Relaxed crystal structures

AuTlSb (Pna21), relaxed in r2SCAN+rVV10:
{"group": "Pna2_1", "cell": {"a": 6.598, "b": 14.493, "c": 6.574}, "sites": [["Au", "4a", 0.037, 0.1093, 0], ["Au", "4a", 0.0382, 0.359, 0.4771], ["Tl", "4a", 0.0791, 0.704, 0.3859], ["Tl", "4a", 0.124, 0.4658, 0.1118], ["Sb", "4a", 0.1046, 0.9281, 0.1193], ["Sb", "4a", 0.1531, 0.1812, 0.3658]]}

Zn2TlSb2 (I4cm), relaxed in r2SCAN+rVV10:
{"group": "I4cm", "cell": {"a": 8.405, "c": 7.302}, "sites": [["Zn", "8c", 0.1405, 0.6405, 0], ["Tl", "4a", 0, 0, 0.1375], ["Sb", "8c", 0.1546, 0.6546, 0.3586]]}

ZnTlGaSb2 (P4bm), no spin, relaxed in r2SCAN+rVV10:
{"group": "P4bm", "cell": {"a": 8.527, "c": 7.212}, "sites": [["Zn", "4c", 0.1297, 0.6297, 0], ["Ga", "4c", 0.642, 0.142, 0.5128], ["Tl", "2a", 0, 0, 0.152], ["Tl", "2a", 0, 0, 0.6706], ["Sb", "4c", 0.1537, 0.6537, 0.3687], ["Sb", "4c", 0.6655, 0.1655, 0.877]]}

MgPd3TlSb (P3m1), relaxed in r2SCAN+rVV10:
{"group": "P3m1", "cell": {"a": 4.647, "c": 5.659}, "sites": [["Mg", "1a", 0, 0, 0], ["Tl", "1c", "2/3", "1/3", 0.2874], ["Sb", "1b", "1/3", "2/3", 0.6949], ["Pd", "1a", 0, 0, 0.5074], ["Pd", "1c", "2/3", "1/3", 0.7855], ["Pd", "1b", "1/3", "2/3", 0.1873]]}

MgPt3TlSb (P63/mmc), relaxed in r2SCAN+rVV10:
{"group": "P6_3/mmc", "cell": {"a": 5.631, "c": 8.851}, "sites": [["Mg", "2c", "1/3", "2/3", 0.25], ["Pt", "6g", 0.5, 0, 0], ["Tl", "2a", 0, 0, 0], ["Sb", "2d", "1/3", "2/3", 0.75]]}

Tl3SbO (Cm), relaxed in r2SCAN+rVV10:
{"group": "Cm", "cell": {"a": 8.76, "b": 7.277, "c": 12.597, "beta": 89.09}, "sites": [["Sb", "2a", 0, 0, 0.083], ["O", "2a", 0.2047, 0, 0.0188], ["O", "4b", 0.935, 0.2087, 0.9987], ["Tl", "2a", 0.4426, 0, 0.1053], ["Tl", "4b", 0.2055, 0.2623, 0.8917], ["Tl", "4b", 0.219, 0.2614, 0.2871], ["Sb", "2a", 0.462, 0, 0.4431], ["Tl", "2a", -0.0228, 0, 0.4241], ["Tl", "4b", 0.2187, 0.2608, 0.5708], ["Sb", "2a", -0.0176, 0, 0.6778], ["Tl", "2a", 0.4493, 0, 0.7246]]}

Tl3Sb (P63/m), no spin, relaxed in r2SCAN+rVV10:
{"group": "P6_3/m", "cell": {"a": 7.451, "c": 5.113}, "sites": [["Sb", "2c", "1/3", "2/3", 0.25], ["Tl", "6h", 0.3419, 0.2298, 0.25]]}

Tl13Sb5O2 (P-1), relaxed in r2SCAN+rVV10:
{"group": "P-1", "cell": {"a": 5.238, "b": 7.295, "c": 30.481, "alpha": 97.27, "beta": 90.88, "gamma": 90.43}, "sites": [["Sb", "2i", 0.2537, 0.9355, 0.0246], ["O", "2i", 0.9413, 0.1319, 0.0316], ["O", "2i", 0.4302, 0.1651, 0.0113], ["Tl", "2i", 0.1978, 0.4356, 0.0428], ["Tl", "2i", 0.7323, 0.0716, 0.1031], ["Tl", "2i", 0.7174, 0.5751, 0.1212], ["Sb", "2i", 0.2198, 0.3278, 0.1472], ["Tl", "2i", 0.2245, -0.1283, 0.1504], ["Tl", "2i", 0.7216, 0.2991, 0.2162], ["Sb", "2i", 0.7237, 0.847, 0.2167], ["Tl", "2i", 0.2242, 0.5896, 0.2407], ["Tl", "2i", 0.2262, 0.0919, 0.2636], ["Tl", "2i", 0.7317, 0.6838, 0.3122], ["Tl", "2i", 0.734, 0.1869, 0.3362], ["Sb", "2i", 0.2366, 0.9266, 0.3587], ["Tl", "2i", 0.2371, 0.4809, 0.3613], ["Tl", "2i", 0.7422, 0.9073, 0.4265], ["Sb", "2i", 0.7436, 0.463, 0.4297], ["Tl", "2i", 0.2453, 0.2021, 0.4525], ["Tl", "2i", 0.2471, 0.7072, 0.4755]]}

Tl13Sb5O2 (P-1), relaxed in r2SCAN:
{"group": "P-1", "cell": {"a": 5.224, "b": 7.512, "c": 31.543, "alpha": 97.52, "beta": 91.29, "gamma": 90.15}, "sites": [["Sb", "2i", 0.2551, 0.923, 0.0211], ["O", "2i", 0.9429, 0.1092, 0.034], ["O", "2i", 0.4346, 0.1549, 0.0177], ["Tl", "2i", 0.1819, 0.4126, 0.049], ["Tl", "2i", 0.7233, 0.0621, 0.1031], ["Tl", "2i", 0.7046, 0.5631, 0.1282], ["Sb", "2i", 0.2065, 0.314, 0.1509], ["Tl", "2i", 0.2149, 0.8727, 0.153], ["Tl", "2i", 0.7131, 0.2794, 0.2175], ["Sb", "2i", 0.7139, 0.8405, 0.2178], ["Tl", "2i", 0.2146, 0.5803, 0.2395], ["Tl", "2i", 0.2196, 0.0769, 0.2667], ["Tl", "2i", 0.7237, 0.6885, 0.3115], ["Tl", "2i", 0.7289, 0.186, 0.3403], ["Sb", "2i", 0.2311, 0.9239, 0.3598], ["Tl", "2i", 0.2315, 0.4901, 0.3632], ["Tl", "2i", 0.7398, 0.8942, 0.4266], ["Sb", "2i", 0.7404, 0.4617, 0.43], ["Tl", "2i", 0.2431, 0.1975, 0.4497], ["Tl", "2i", 0.2467, 0.6975, 0.4777]]}

Tl13Sb5O2 (P-1), relaxed in r2SCAN+rVV10:
{"group": "P-1", "cell": {"a": 5.238, "b": 7.369, "c": 59.506, "alpha": 90.3, "beta": 90.61, "gamma": 90.87}, "sites": [["Sb", "2i", 0.2286, 0.2054, 0.0427], ["Sb", "2i", 0.729, 0.3751, 0.0191], ["O", "2i", 0.9236, 0.3865, 0.0483], ["O", "2i", 0.0097, 0.1715, 0.0153], ["O", "2i", 0.4209, 0.4392, 0.0395], ["O", "2i", 0.5117, 0.1479, 0.019], ["Tl", "2i", 0.1965, 0.6851, 0.0572], ["Tl", "2i", 0.7449, 0.8636, 0.02], ["Tl", "2i", 0.7152, 0.2675, 0.084], ["Tl", "2i", 0.7049, 0.7524, 0.0959], ["Sb", "2i", 0.2056, 0.4886, 0.1084], ["Tl", "2i", 0.2099, 0.0433, 0.1086], ["Tl", "2i", 0.7048, 0.4283, 0.1431], ["Sb", "2i", 0.7078, 0.9817, 0.1427], ["Tl", "2i", 0.2074, 0.7131, 0.1548], ["Tl", "2i", 0.2075, 0.2, 0.1668], ["Tl", "2i", 0.713, 0.7691, 0.1913], ["Tl", "2i", 0.7139, 0.256, 0.2036], ["Sb", "2i", 0.2155, 0.9857, 0.215], ["Tl", "2i", 0.2165, 0.5412, 0.2156], ["Tl", "2i", 0.718, 0.9328, 0.2497], ["Sb", "2i", 0.7197, 0.4899, 0.2505], ["Tl", "2i", 0.2209, 0.2175, 0.262], ["Tl", "2i", 0.2211, 0.7077, 0.2738], ["Tl", "2i", 0.7269, 0.2741, 0.2984], ["Tl", "2i", 0.7274, 0.7628, 0.3103], ["Sb", "2i", 0.2286, 0.4914, 0.3217], ["Tl", "2i", 0.2302, 0.0472, 0.3226], ["Tl", "2i", 0.7312, 0.4378, 0.3565], ["Sb", "2i", 0.7328, 0.994, 0.3575], ["Tl", "2i", 0.234, 0.7223, 0.3689], ["Tl", "2i", 0.2345, 0.2109, 0.3807], ["Tl", "2i", 0.74, 0.7798, 0.4054], ["Tl", "2i", 0.7405, 0.2677, 0.4173], ["Sb", "2i", 0.2416, 0.9968, 0.4287], ["Tl", "2i", 0.2432, 0.5527, 0.4295], ["Tl", "2i", 0.7441, 0.9424, 0.4635], ["Sb", "2i", 0.7457, 0.4986, 0.4644], ["Tl", "2i", 0.2468, 0.2274, 0.4758], ["Tl", "2i", 0.2472, 0.7153, 0.4877]]}

Tl13Sb5O2 (P2/c), relaxed in r2SCAN+rVV10:
{"group": "P2/c", "cell": {"a": 5.587, "b": 37.02, "c": 5.411, "beta": 93.73}, "sites": [["Sb", "2e", 0, 0.0251, 0.75], ["O", "4g", 0.7798, 0.0049, 0.0233], ["Tl", "2f", 0.5, 0.0427, 0.25], ["Tl", "2e", 0, 0.0991, 0.25], ["Sb", "2f", 0.5, 0.1151, 0.75], ["Tl", "2e", 0, 0.1551, 0.75], ["Tl", "2f", 0.5, 0.1572, 0.25], ["Sb", "2e", 0, 0.2026, 0.25], ["Tl", "2f", 0.5, 0.208, 0.75], ["Tl", "2e", 0, 0.2613, 0.75], ["Tl", "2f", 0.5, 0.2629, 0.25], ["Tl", "2e", 0, 0.3156, 0.25], ["Sb", "2f", 0.5, 0.3172, 0.75], ["Tl", "2e", 0, 0.3682, 0.75], ["Tl", "2f", 0.5, 0.3686, 0.25], ["Sb", "2e", 0, 0.4168, 0.25], ["Tl", "2f", 0.5, 0.4231, 0.75], ["Tl", "2e", 0, 0.4724, 0.75], ["Tl", "2f", 0.5, 0.4745, 0.25]]}
